Relaxed structures from a DFT study of the coincidence interface of RhAl(110) with O-terminated α-quartz SiO2(0001)

They can include metastable forms and reference structures, such as a clean host or a free molecule. Learned potentials proposed many of the starting structures, and made any amorphous part.

A slab (Al61O72Rh61Si30), relaxed in r2SCAN with the first 38 atoms held:
224
Lattice="0 8.4245 0 -14.8926 0 0 0 0 36.9409" pbc="T T F"
Si -5.124 2.963 15.137
Si -7.64 7.001 15.085
Si -2.621 7.113 15.108
Si -10.2 2.522 15.168
Si -0.187 2.791 15.169
Si -12.622 6.788 15.202
O -1.436 8.026 15.691
O -3.936 3.695 15.917
O -11.61 2.439 15.971
O -14.025 6.661 16.001
O -8.972 6.839 16.001
O -6.437 7.47 16.035
O -1.427 2.673 16.212
O -6.325 2.756 16.213
O -9.072 2.813 16.303
O -14.062 3.467 16.303
O -3.624 6.865 16.36
O -11.574 7.215 16.42
Al -0.347 7.652 16.989
Al -12.498 3.417 17.209
Al -9.851 7.687 17.28
Al -3.614 3.521 17.624
Al -6.742 3.624 17.695
Al -0.682 3.594 17.655
Al -6.663 7.776 17.742
Al -9.607 3.589 17.819
Al -3.73 7.872 17.814
Rh -2.1 1.331 17.918
Al -12.58 7.769 17.916
Rh -14.121 1.271 18.01
Rh -8.294 1.283 17.985
Rh -11.153 1.367 18.013
Rh -5.258 1.433 17.979
Rh -11.218 5.459 18.011
Rh -14.064 5.607 17.992
Rh -8.238 5.644 17.986
Rh -5.18 5.597 18.017
Rh -2.211 5.625 17.991
O -6.499 4.95 6.321
O -2.709 1.123 6.366
O -11.148 5.561 6.399
O -4.087 1.103 6.483
O -8.381 1.605 6.493
O -13.565 1.541 6.606
O -1.889 4.646 6.557
O -5.521 6.021 6.926
O -10.16 6.394 7.345
O -12.579 2.365 7.566
O -7.527 2.303 7.666
Si -6.273 4.973 7.931
Si -8.502 1.04 8.006
Si -3.405 1.315 8.046
Si -11.087 5.216 7.981
Si -2.039 4.295 8.083
Si -13.469 1.147 8.176
O -2.812 2.828 8.308
O -7.94 8.046 8.448
O -10.401 3.893 8.536
O -12.777 8.203 8.623
O -2.747 8.342 8.622
O -5.405 3.922 8.728
O -9.787 1.356 8.924
O -0.637 4.019 8.923
O -7.395 5.536 8.93
O -2.672 5.596 8.916
O -4.766 1.379 9.01
O -12.272 5.641 8.981
O -14.667 1.478 9.192
Si -10.302 2.717 9.626
Si -7.883 6.916 9.6
Si -2.875 7.048 9.599
Si -12.763 7.001 9.702
Si -5.285 2.688 9.766
Si -0.346 2.818 9.931
O -11.735 2.397 10.309
O -9.337 6.606 10.253
O -14.218 6.791 10.326
O -4.349 6.991 10.294
O -6.753 2.398 10.415
O -1.66 2.388 10.762
O -9.267 3.172 10.776
O -1.819 7.327 10.825
O -6.894 7.429 10.766
O -4.267 3.143 10.942
O -11.757 7.345 10.927
O -14.116 3.278 11.007
Si -5.424 7.316 11.437
Si -12.663 2.885 11.543
Si -7.824 2.979 11.471
Si -10.264 7.111 11.478
Si -0.373 7.161 11.49
Si -2.86 2.924 11.689
O -9.693 0.09 12.024
O -7.355 4.41 12.038
O -5.101 0.288 12.205
O -12.023 4.199 12.218
O -14.754 0.046 12.325
O -2.459 4.341 12.36
O -12.729 1.704 12.649
O -0.388 5.971 12.585
O -5.465 6.135 12.552
O -7.985 1.958 12.718
O -10.265 6.046 12.713
O -3.009 1.805 12.84
Si -8.839 0.705 13.241
Si -6.399 4.997 13.201
Si -13.703 0.652 13.389
Si -4.089 0.744 13.383
Si -11.125 4.85 13.374
Si -1.364 4.959 13.356
O -5.509 3.808 13.819
O -0.423 3.778 13.946
O -3.334 7.836 13.873
O -7.847 8.046 13.875
O -10.202 3.74 14.09
O -12.767 7.934 14.077
O -9.883 1.144 14.409
O -7.309 5.572 14.408
O -12.111 5.425 14.541
O -14.466 1.417 14.608
O -4.812 1.444 14.644
O -2.07 5.682 14.609
Al -0.717 1.439 19.933
Al -6.708 1.456 19.923
Al -3.685 1.468 19.872
Rh -2.2 3.539 19.913
Rh -14.126 3.567 19.932
Al -6.684 5.679 19.916
Al -3.691 5.664 19.94
Al -0.728 5.671 19.906
Al -9.661 1.446 19.962
Al -12.639 1.458 19.958
Rh -11.143 3.542 19.982
Rh -8.149 3.572 19.953
Rh -5.186 3.567 19.955
Al -12.631 5.647 19.981
Al -9.667 5.673 19.952
Rh -14.137 7.741 19.986
Rh -11.118 7.765 19.98
Rh -8.164 7.776 19.98
Rh -5.187 7.795 19.956
Rh -2.222 7.798 19.969
Al -12.637 3.558 22.02
Al -9.662 3.564 22.018
Al -6.662 3.569 22.019
Al -3.695 3.564 22.002
Al -0.714 3.563 21.989
Rh -2.208 5.664 22.044
Al -12.634 7.772 22.011
Al -9.639 7.776 22.039
Al -6.685 7.783 22.014
Al -3.69 7.787 22.008
Al -0.728 7.773 22.022
Rh -14.124 1.455 22.051
Rh -11.146 1.457 22.083
Rh -8.166 1.476 22.066
Rh -5.182 1.463 22.051
Rh -2.212 1.477 22.058
Rh -14.13 5.668 22.065
Rh -11.141 5.673 22.072
Rh -8.16 5.668 22.065
Rh -5.187 5.687 22.054
Al -0.717 1.465 24.142
Rh -14.122 3.571 24.127
Rh -11.143 3.574 24.148
Rh -8.169 3.571 24.14
Rh -5.187 3.576 24.134
Rh -2.206 3.579 24.134
Al -12.634 5.675 24.148
Al -6.682 5.678 24.15
Al -3.698 5.674 24.141
Rh -14.122 7.783 24.126
Rh -11.139 7.781 24.143
Rh -8.162 7.791 24.145
Rh -5.191 7.787 24.144
Rh -2.214 7.782 24.131
Al -12.641 1.464 24.168
Al -9.66 1.467 24.168
Al -6.668 1.47 24.153
Al -3.692 1.473 24.162
Al -9.648 5.675 24.158
Al -0.719 5.677 24.15
Rh -14.134 1.449 26.217
Rh -11.147 1.468 26.229
Rh -8.166 1.466 26.217
Rh -5.188 1.498 26.231
Rh -2.184 1.474 26.219
Rh -14.107 5.692 26.194
Rh -11.139 5.674 26.216
Rh -8.168 5.68 26.218
Rh -5.199 5.651 26.215
Rh -2.217 5.671 26.206
Al -3.72 7.792 26.245
Al -12.64 3.568 26.271
Al -9.655 3.57 26.284
Al -6.707 3.572 26.264
Al -3.695 3.569 26.275
Al -0.692 3.56 26.26
Al -12.611 7.789 26.252
Al -9.657 7.784 26.28
Al -6.679 7.787 26.276
Al -0.713 7.799 26.265
Rh -11.152 3.553 28.272
Rh -8.163 3.571 28.281
Rh -5.201 3.556 28.345
Rh -14.123 3.666 28.253
Rh -2.218 3.659 28.316
Rh -14.101 7.684 28.267
Rh -2.207 7.693 28.262
Rh -11.148 7.793 28.269
Rh -8.167 7.783 28.272
Rh -5.201 7.798 28.252
Al -3.577 1.396 28.35
Al -12.769 1.471 28.434
Al -9.657 1.463 28.426
Al -6.696 1.456 28.446
Al -12.595 5.664 28.44
Al -9.665 5.675 28.429
Al -6.686 5.688 28.449
Al -3.742 5.736 28.358
Al -0.701 5.664 28.401
Rh -0.673 1.499 28.639
Al -0.711 8.129 30.135
Al -3.684 3.563 30.162

A slab (Al61O72Rh61Si30, net moment 1.9 μB), relaxed in r2SCAN with the first 38 atoms held:
224
Lattice="0 8.4245 0 -14.8926 0 0 0 0 36.9409" pbc="T T F"
Si -5.124 2.963 15.137
Si -7.64 7.001 15.085
Si -2.621 7.113 15.108
Si -10.2 2.522 15.168
Si -0.187 2.791 15.169
Si -12.622 6.788 15.202
O -1.436 8.026 15.691
O -3.936 3.695 15.917
O -11.61 2.439 15.971
O -14.025 6.661 16.001
O -8.972 6.839 16.001
O -6.437 7.47 16.035
O -1.427 2.673 16.212
O -6.325 2.756 16.213
O -9.072 2.813 16.303
O -14.062 3.467 16.303
O -3.624 6.865 16.36
O -11.574 7.215 16.42
Al -0.347 7.652 16.989
Al -12.498 3.417 17.209
Al -9.851 7.687 17.28
Al -3.614 3.521 17.624
Al -6.742 3.624 17.695
Al -0.682 3.594 17.655
Al -6.663 7.776 17.742
Al -9.607 3.589 17.819
Al -3.73 7.872 17.814
Rh -2.1 1.331 17.918
Al -12.58 7.769 17.916
Rh -14.121 1.271 18.01
Rh -8.294 1.283 17.985
Rh -11.153 1.367 18.013
Rh -5.258 1.433 17.979
Rh -11.218 5.459 18.011
Rh -14.064 5.607 17.992
Rh -8.238 5.644 17.986
Rh -5.18 5.597 18.017
Rh -2.211 5.625 17.991
O -2.748 1.037 6.296
O -8.442 1.498 6.439
O -6.126 5.417 6.427
O -11.155 5.581 6.402
O -4.101 1.054 6.478
O -13.624 1.513 6.611
O -1.946 4.702 6.575
O -10.155 6.41 7.362
O -5.228 6.36 7.381
O -12.614 2.353 7.545
O -7.541 2.225 7.563
Si -8.529 0.997 7.975
Si -3.429 1.278 8.041
Si -11.076 5.219 7.976
Si -6.106 5.153 8.022
Si -2.045 4.263 8.128
Si -13.467 1.124 8.178
O -2.78 2.786 8.203
O -10.401 3.882 8.512
O -7.965 8.016 8.454
O -12.765 8.184 8.616
O -2.747 8.321 8.604
O -5.372 3.91 8.68
O -9.79 1.352 8.913
O -0.624 3.973 8.891
O -2.642 5.585 8.907
O -4.756 1.388 9.015
O -7.346 5.527 8.978
O -12.265 5.624 8.986
O -14.658 1.446 9.211
Si -10.301 2.715 9.611
Si -7.879 6.906 9.618
Si -2.875 7.041 9.604
Si -12.751 6.986 9.703
Si -5.294 2.707 9.753
Si -0.334 2.789 9.936
O -11.739 2.402 10.292
O -9.327 6.581 10.272
O -14.214 6.783 10.317
O -4.344 6.966 10.293
O -6.757 2.419 10.39
O -1.681 2.394 10.726
O -9.271 3.174 10.765
O -1.809 7.322 10.81
O -6.887 7.452 10.77
O -4.26 3.162 10.917
O -11.75 7.338 10.926
O -14.118 3.273 11.007
Si -5.422 7.315 11.441
Si -12.656 2.884 11.539
Si -7.829 2.984 11.46
Si -10.259 7.103 11.486
Si -0.361 7.159 11.486
Si -2.863 2.931 11.682
O -9.689 0.086 12.019
O -7.355 4.411 12.034
O -5.078 0.289 12.188
O -12.022 4.199 12.211
O -14.749 0.049 12.311
O -2.446 4.347 12.339
O -5.464 6.131 12.548
O -12.724 1.697 12.636
O -0.383 5.97 12.578
O -7.978 1.951 12.697
O -10.268 6.046 12.723
O -3.006 1.81 12.826
Si -8.834 0.704 13.236
Si -6.401 4.994 13.202
Si -13.698 0.651 13.386
Si -4.081 0.746 13.381
Si -11.13 4.848 13.377
Si -1.36 4.96 13.354
O -5.507 3.806 13.813
O -0.426 3.776 13.94
O -3.324 7.839 13.865
O -7.843 8.045 13.87
O -10.204 3.737 14.085
O -12.768 7.93 14.069
O -9.878 1.15 14.398
O -7.311 5.573 14.402
O -12.121 5.423 14.536
O -14.468 1.421 14.593
O -4.811 1.446 14.632
O -2.077 5.683 14.596
Al -0.718 1.44 19.934
Al -6.708 1.457 19.923
Al -3.685 1.469 19.872
Rh -2.2 3.54 19.913
Rh -14.126 3.566 19.931
Al -6.684 5.679 19.916
Al -3.691 5.666 19.941
Al -0.728 5.672 19.906
Al -9.661 1.446 19.962
Al -12.639 1.459 19.959
Rh -11.143 3.542 19.982
Rh -8.15 3.572 19.953
Rh -5.186 3.568 19.955
Al -12.632 5.648 19.982
Al -9.667 5.674 19.953
Rh -14.137 7.741 19.986
Rh -11.118 7.765 19.98
Rh -8.164 7.777 19.98
Rh -5.187 7.796 19.956
Rh -2.222 7.799 19.969
Al -12.638 3.559 22.02
Al -9.662 3.565 22.019
Al -6.662 3.569 22.02
Al -3.696 3.565 22.002
Al -0.714 3.564 21.99
Rh -2.209 5.665 22.044
Al -12.635 7.773 22.011
Al -9.639 7.776 22.039
Al -6.685 7.784 22.014
Al -3.69 7.788 22.008
Al -0.729 7.774 22.022
Rh -14.124 1.456 22.051
Rh -11.146 1.457 22.082
Rh -8.166 1.477 22.066
Rh -5.183 1.464 22.051
Rh -2.212 1.478 22.058
Rh -14.131 5.669 22.065
Rh -11.141 5.673 22.072
Rh -8.16 5.669 22.065
Rh -5.188 5.688 22.055
Al -0.718 1.466 24.142
Rh -14.122 3.572 24.128
Rh -11.144 3.575 24.148
Rh -8.169 3.572 24.14
Rh -5.187 3.577 24.135
Rh -2.206 3.58 24.134
Al -12.634 5.676 24.148
Al -6.682 5.679 24.15
Al -3.698 5.675 24.142
Rh -14.122 7.784 24.126
Rh -11.139 7.782 24.143
Rh -8.162 7.792 24.145
Rh -5.191 7.788 24.144
Rh -2.214 7.783 24.131
Al -12.642 1.465 24.169
Al -9.66 1.468 24.168
Al -6.668 1.47 24.153
Al -3.692 1.474 24.162
Al -9.649 5.676 24.158
Al -0.719 5.678 24.151
Rh -14.134 1.45 26.217
Rh -11.147 1.468 26.229
Rh -8.167 1.467 26.217
Rh -5.188 1.499 26.231
Rh -2.184 1.475 26.219
Rh -14.108 5.693 26.194
Rh -11.139 5.675 26.216
Rh -8.168 5.68 26.218
Rh -5.199 5.652 26.216
Rh -2.217 5.672 26.207
Al -3.72 7.793 26.245
Al -12.64 3.569 26.272
Al -9.655 3.571 26.284
Al -6.707 3.573 26.264
Al -3.695 3.57 26.275
Al -0.693 3.561 26.26
Al -12.612 7.79 26.252
Al -9.657 7.785 26.28
Al -6.68 7.788 26.276
Al -0.713 7.8 26.265
Rh -11.153 3.553 28.272
Rh -8.163 3.572 28.281
Rh -5.201 3.557 28.345
Rh -14.123 3.667 28.253
Rh -2.218 3.66 28.316
Rh -14.101 7.685 28.267
Rh -2.208 7.694 28.262
Rh -11.148 7.794 28.269
Rh -8.168 7.784 28.272
Rh -5.202 7.799 28.253
Al -3.578 1.397 28.351
Al -12.769 1.472 28.434
Al -9.657 1.464 28.426
Al -6.697 1.457 28.446
Al -12.595 5.665 28.44
Al -9.665 5.676 28.429
Al -6.687 5.689 28.449
Al -3.742 5.737 28.359
Al -0.701 5.665 28.401
Rh -0.673 1.5 28.639
Al -0.711 8.13 30.135
Al -3.684 3.564 30.162

A slab (Al61O72Rh61Si30), relaxed in r2SCAN with the first 38 atoms held:
224
Lattice="0 8.4245 0 -14.8926 0 0 0 0 34.5921" pbc="T T F"
Si -10.2 2.522 16.945
Si -0.187 2.791 16.946
Si -5.124 2.963 16.914
Si -7.64 7.001 16.862
Si -2.621 7.113 16.885
Si -12.622 6.788 16.979
O -1.436 8.026 17.468
O -11.61 2.439 17.748
O -3.936 3.695 17.694
O -14.025 6.661 17.778
O -8.972 6.839 17.778
O -6.437 7.47 17.812
O -1.427 2.673 17.989
O -6.325 2.756 17.99
O -9.072 2.813 18.08
O -14.062 3.467 18.08
O -3.624 6.865 18.137
O -11.574 7.215 18.198
Al -0.347 7.652 18.766
Al -12.498 3.417 18.986
Al -9.851 7.687 19.057
Al -3.614 3.521 19.401
Al -0.682 3.594 19.432
Al -6.742 3.624 19.473
Al -6.663 7.776 19.519
Al -9.607 3.589 19.596
Al -3.73 7.872 19.591
Rh -2.1 1.331 19.696
Al -12.58 7.769 19.693
Rh -14.121 1.271 19.788
Rh -8.294 1.283 19.762
Rh -11.153 1.367 19.791
Rh -5.258 1.433 19.756
Rh -11.218 5.459 19.788
Rh -14.064 5.607 19.769
Rh -8.238 5.644 19.763
Rh -5.18 5.597 19.794
Rh -2.211 5.625 19.768
Rh -14.783 3.606 5.923
Rh -9.261 3.235 6.095
Rh -5.311 3.107 6.189
Rh -8.058 6.723 6.191
Rh -12.228 8.003 6.169
Rh -2.706 3.422 6.37
Rh -1.351 1.301 6.46
Rh -11.947 3.351 6.489
Rh -2.718 7.348 6.456
Al -3.985 1.069 6.816
Al -13.273 5.595 6.837
Rh -14.778 7.623 6.883
Al -10.62 1.393 7.037
Al -1.251 5.296 7.046
Al -4.385 5.434 6.984
Rh -5.657 7.494 7.017
Al -13.643 1.693 7.103
Al -10.21 7.207 7.375
Al -7.37 2.646 7.565
Al -8.722 5.002 7.62
O -12.373 4.651 8.117
O -9.898 0.308 8.365
Al -3.999 3.212 8.553
O -10.114 5.793 8.635
O -4.024 1.367 8.659
O -7.448 4.244 8.673
O -4.848 4.982 8.726
Al -1.804 7.409 8.654
O -13.513 1.689 8.833
O -7.612 1.524 8.875
O -1.434 5.6 8.877
O -5.49 7.627 9.017
O -0.242 8.008 9.168
Si -11.335 4.911 9.346
Si -8.757 0.639 9.528
Si -6.184 4.652 9.618
Si -4.46 0.195 9.693
O -2.745 3.416 9.725
Si -14.042 0.589 9.843
O -10.593 3.627 9.993
Si -1.709 4.539 10.102
O -8.165 7.683 10.114
O -2.991 7.776 10.118
O -5.513 3.261 10.202
O -12.781 8.15 10.404
O -12.148 5.639 10.527
O -0.321 3.882 10.604
O -9.599 1.332 10.725
O -6.789 5.547 10.803
O -4.882 0.92 11.076
O -14.759 1.275 11.124
Si -10.285 2.674 11.281
O -2.31 5.483 11.283
Si -7.7 6.786 11.364
Si -12.641 6.904 11.408
Si -5.367 2.379 11.581
Si -2.768 6.97 11.62
Si -0.259 2.708 11.723
O -11.667 2.373 12.058
O -9.051 6.341 12.143
O -14.066 6.661 12.139
O -6.827 2.322 12.223
O -9.253 3.33 12.346
O -4.197 6.966 12.306
O -1.713 2.569 12.391
O -6.767 7.556 12.427
O -11.537 7.172 12.545
O -1.616 7.666 12.494
O -4.3 3.059 12.575
O -14.074 3.146 12.834
Si -7.918 3.001 13.205
Si -10.096 6.962 13.224
Si -0.241 7.184 13.24
Si -12.573 2.841 13.314
Si -5.425 7.346 13.297
Si -2.902 2.939 13.396
O -7.372 4.395 13.789
O -9.626 8.409 13.752
O -11.992 4.2 13.949
O -5.137 0.324 14.035
O -14.591 0.025 14.083
O -2.578 4.324 14.158
O -0.532 5.962 14.246
O -12.586 1.689 14.447
O -8.154 1.994 14.434
O -5.55 6.143 14.353
O -2.99 1.756 14.483
O -10.207 5.991 14.515
Si -8.879 0.676 15.006
Si -6.452 4.967 14.991
Si -1.427 4.939 15.115
Si -13.601 0.675 15.184
Si -4.052 0.753 15.163
Si -11.128 4.834 15.152
O -5.536 3.784 15.576
O -3.307 7.831 15.616
O -7.834 8.068 15.65
O -0.467 3.773 15.7
O -10.21 3.722 15.855
O -12.704 7.948 15.869
O -9.917 1.133 16.165
O -7.357 5.559 16.179
O -14.442 1.445 16.333
O -12.14 5.429 16.275
O -4.739 1.465 16.417
O -2.088 5.684 16.366
Al -9.66 1.447 21.747
Al -0.716 1.439 21.718
Al -12.636 1.456 21.745
Al -6.709 1.455 21.706
Al -3.685 1.468 21.655
Rh -2.197 3.539 21.679
Rh -14.123 3.563 21.699
Rh -8.149 3.57 21.722
Rh -5.187 3.568 21.721
Al -9.666 5.671 21.741
Al -6.685 5.68 21.701
Al -3.69 5.664 21.725
Al -0.726 5.669 21.691
Rh -5.187 7.793 21.723
Rh -2.219 7.795 21.735
Rh -11.144 3.542 21.753
Al -12.631 5.648 21.768
Rh -14.136 7.739 21.756
Rh -11.115 7.762 21.75
Rh -8.166 7.775 21.752
Rh -14.124 1.452 23.828
Rh -8.165 1.478 23.84
Rh -5.184 1.463 23.813
Rh -2.21 1.476 23.823
Al -12.637 3.559 23.801
Al -9.66 3.566 23.8
Al -6.662 3.57 23.797
Al -3.695 3.563 23.774
Al -0.711 3.562 23.767
Rh -14.13 5.669 23.844
Rh -8.159 5.668 23.841
Rh -5.186 5.686 23.824
Rh -2.206 5.662 23.816
Al -12.634 7.772 23.793
Al -9.64 7.776 23.822
Al -6.683 7.783 23.792
Al -3.688 7.787 23.78
Al -0.727 7.773 23.8
Rh -11.143 1.457 23.854
Rh -11.142 5.674 23.851
Al -6.667 1.47 25.945
Al -3.698 1.468 25.935
Al -0.722 1.466 25.942
Rh -14.126 3.568 25.876
Rh -11.143 3.575 25.892
Rh -8.161 3.575 25.888
Rh -5.18 3.577 25.872
Rh -2.207 3.575 25.871
Al -6.672 5.679 25.95
Al -3.695 5.679 25.937
Al -0.721 5.675 25.948
Rh -14.124 7.786 25.886
Rh -11.145 7.785 25.893
Rh -8.158 7.791 25.89
Rh -5.183 7.788 25.874
Rh -2.21 7.785 25.87
Al -12.635 1.464 25.957
Al -9.653 1.467 25.962
Al -12.636 5.676 25.957
Al -9.649 5.678 25.961
Rh -14.128 1.471 27.941
Rh -8.158 1.47 27.945
Rh -5.18 1.472 27.934
Rh -2.21 1.468 27.93
Rh -14.126 5.679 27.942
Rh -11.145 5.682 27.949
Rh -8.158 5.685 27.946
Rh -5.181 5.681 27.934
Rh -2.209 5.683 27.932
Rh -11.143 1.472 27.95
Al -12.638 3.573 28.082
Al -9.649 3.576 28.086
Al -6.669 3.576 28.081
Al -3.69 3.575 28.075
Al -0.726 3.574 28.078
Al -12.638 7.788 28.088
Al -9.654 7.787 28.086
Al -6.662 7.789 28.083
Al -3.698 7.788 28.078
Al -0.722 7.787 28.08

A slab (Al61O72Rh61Si30, net moment 3.4 μB), relaxed in r2SCAN with the first 38 atoms held:
224
Lattice="0 8.4245 0 -14.8926 0 0 0 0 34.5921" pbc="T T F"
Si -10.2 2.522 16.945
Si -0.187 2.791 16.946
Si -5.124 2.963 16.914
Si -7.64 7.001 16.862
Si -2.621 7.113 16.885
Si -12.622 6.788 16.979
O -1.436 8.026 17.468
O -11.61 2.439 17.748
O -3.936 3.695 17.694
O -14.025 6.661 17.778
O -8.972 6.839 17.778
O -6.437 7.47 17.812
O -1.427 2.673 17.989
O -6.325 2.756 17.99
O -9.072 2.813 18.08
O -14.062 3.467 18.08
O -3.624 6.865 18.137
O -11.574 7.215 18.198
Al -0.347 7.652 18.766
Al -12.498 3.417 18.986
Al -9.851 7.687 19.057
Al -3.614 3.521 19.401
Al -0.682 3.594 19.432
Al -6.742 3.624 19.473
Al -6.663 7.776 19.519
Al -9.607 3.589 19.596
Al -3.73 7.872 19.591
Rh -2.1 1.331 19.696
Al -12.58 7.769 19.693
Rh -14.121 1.271 19.788
Rh -8.294 1.283 19.762
Rh -11.153 1.367 19.791
Rh -5.258 1.433 19.756
Rh -11.218 5.459 19.788
Rh -14.064 5.607 19.769
Rh -8.238 5.644 19.763
Rh -5.18 5.597 19.794
Rh -2.211 5.625 19.768
Rh -14.824 3.57 5.931
Rh -5.407 3.063 6.138
Rh -9.257 3.176 6.071
Rh -12.206 7.921 6.124
Rh -8.108 6.666 6.168
Rh -2.808 3.443 6.341
Rh -2.776 7.337 6.448
Rh -1.412 1.307 6.519
Rh -11.977 3.293 6.458
Rh -14.834 7.519 6.699
Al -4.071 1.06 6.806
Al -13.278 5.538 6.884
Al -10.639 1.355 7.023
Al -1.314 5.259 7.028
Al -4.463 5.397 6.951
Rh -5.695 7.478 7.04
Al -13.648 1.589 7.06
Al -10.236 7.161 7.384
Al -7.395 2.606 7.562
Al -8.768 4.939 7.609
O -12.42 4.621 8.181
O -9.927 0.271 8.361
Al -3.995 3.208 8.539
O -4.062 1.367 8.65
O -10.138 5.75 8.631
Al -1.787 7.409 8.627
O -7.484 4.2 8.669
O -4.895 4.942 8.698
O -13.522 1.618 8.787
O -1.458 5.585 8.849
O -7.635 1.479 8.865
O -5.497 7.61 9.049
O -0.267 7.982 9.223
Si -11.355 4.881 9.375
Si -8.783 0.602 9.524
Si -6.218 4.615 9.612
Si -4.461 0.188 9.698
O -2.757 3.415 9.726
Si -14.047 0.555 9.842
O -10.594 3.594 9.997
Si -1.713 4.538 10.09
O -8.19 7.645 10.102
O -2.99 7.776 10.103
O -5.535 3.241 10.207
O -12.776 8.119 10.395
O -0.322 3.879 10.582
O -12.114 5.615 10.587
O -9.611 1.299 10.727
O -6.818 5.516 10.794
O -4.863 0.917 11.086
O -14.709 1.292 11.127
Si -10.284 2.647 11.288
O -2.296 5.488 11.271
Si -7.71 6.765 11.359
Si -12.632 6.897 11.427
Si -5.361 2.372 11.589
Si -2.757 6.976 11.605
Si -0.242 2.717 11.713
O -11.665 2.358 12.07
O -6.814 2.303 12.245
O -9.055 6.336 12.157
O -14.059 6.657 12.155
O -9.243 3.305 12.343
O -4.183 6.962 12.302
O -1.697 2.57 12.383
O -6.757 7.539 12.402
O -1.608 7.672 12.483
O -4.288 3.063 12.568
O -11.538 7.194 12.567
O -14.066 3.177 12.827
Si -7.911 2.994 13.211
Si -10.094 6.97 13.235
Si -0.242 7.187 13.241
Si -12.573 2.849 13.316
Si -5.419 7.339 13.283
Si -2.89 2.934 13.388
O -7.371 4.395 13.784
O -9.611 8.417 13.752
O -11.977 4.204 13.946
O -5.139 0.316 14.029
O -14.595 0.028 14.087
O -2.573 4.314 14.16
O -0.54 5.968 14.248
O -5.549 6.14 14.342
O -12.599 1.702 14.455
O -2.987 1.744 14.467
O -8.15 2.002 14.454
O -10.205 6.004 14.53
Si -8.875 0.68 15.012
Si -6.452 4.968 14.987
Si -1.427 4.939 15.117
Si -13.605 0.677 15.187
Si -4.053 0.75 15.155
Si -11.124 4.838 15.155
O -5.537 3.787 15.578
O -3.309 7.83 15.617
O -0.463 3.775 15.702
O -7.83 8.072 15.655
O -10.208 3.725 15.859
O -12.704 7.95 15.871
O -9.92 1.131 16.168
O -7.357 5.562 16.174
O -14.446 1.442 16.34
O -12.143 5.427 16.277
O -4.737 1.469 16.408
O -2.09 5.682 16.368
Al -9.66 1.445 21.746
Al -0.716 1.437 21.718
Al -12.637 1.454 21.745
Al -6.709 1.453 21.706
Al -3.685 1.466 21.655
Rh -2.197 3.537 21.679
Rh -14.123 3.562 21.699
Rh -8.149 3.568 21.722
Rh -5.187 3.566 21.721
Al -9.665 5.669 21.741
Al -6.685 5.678 21.701
Al -3.69 5.663 21.725
Al -0.726 5.667 21.691
Rh -5.187 7.791 21.722
Rh -2.219 7.794 21.735
Rh -11.144 3.541 21.752
Al -12.631 5.646 21.768
Rh -14.136 7.737 21.756
Rh -11.115 7.76 21.75
Rh -8.166 7.773 21.751
Rh -14.124 1.45 23.828
Rh -8.165 1.476 23.84
Rh -5.184 1.461 23.813
Rh -2.21 1.474 23.822
Al -12.637 3.556 23.8
Al -9.66 3.563 23.8
Al -6.662 3.567 23.797
Al -3.695 3.561 23.774
Al -0.711 3.56 23.767
Rh -14.13 5.667 23.844
Rh -8.159 5.666 23.841
Rh -5.186 5.684 23.824
Rh -2.206 5.659 23.816
Al -12.634 7.77 23.793
Al -9.64 7.773 23.822
Al -6.683 7.781 23.792
Al -3.688 7.784 23.78
Al -0.727 7.771 23.8
Rh -11.143 1.455 23.854
Rh -11.142 5.671 23.851
Al -6.667 1.468 25.945
Al -3.698 1.466 25.935
Al -0.722 1.463 25.942
Rh -14.126 3.566 25.876
Rh -11.143 3.573 25.892
Rh -8.161 3.573 25.888
Rh -5.18 3.575 25.872
Rh -2.207 3.573 25.871
Al -6.672 5.677 25.95
Al -3.695 5.677 25.937
Al -0.721 5.673 25.948
Rh -14.124 7.784 25.886
Rh -11.145 7.782 25.893
Rh -8.158 7.789 25.89
Rh -5.183 7.786 25.874
Rh -2.21 7.783 25.869
Al -12.635 1.462 25.957
Al -9.653 1.464 25.962
Al -12.636 5.673 25.957
Al -9.649 5.676 25.961
Rh -14.128 1.469 27.941
Rh -8.158 1.468 27.945
Rh -5.18 1.47 27.934
Rh -2.21 1.466 27.93
Rh -14.126 5.677 27.942
Rh -11.145 5.68 27.949
Rh -8.158 5.683 27.946
Rh -5.181 5.679 27.933
Rh -2.209 5.682 27.932
Rh -11.143 1.47 27.95
Al -12.639 3.571 28.082
Al -9.649 3.574 28.086
Al -6.669 3.574 28.081
Al -3.69 3.573 28.075
Al -0.726 3.572 28.078
Al -12.638 7.786 28.088
Al -9.654 7.786 28.086
Al -6.662 7.787 28.083
Al -3.698 7.786 28.078
Al -0.722 7.785 28.08
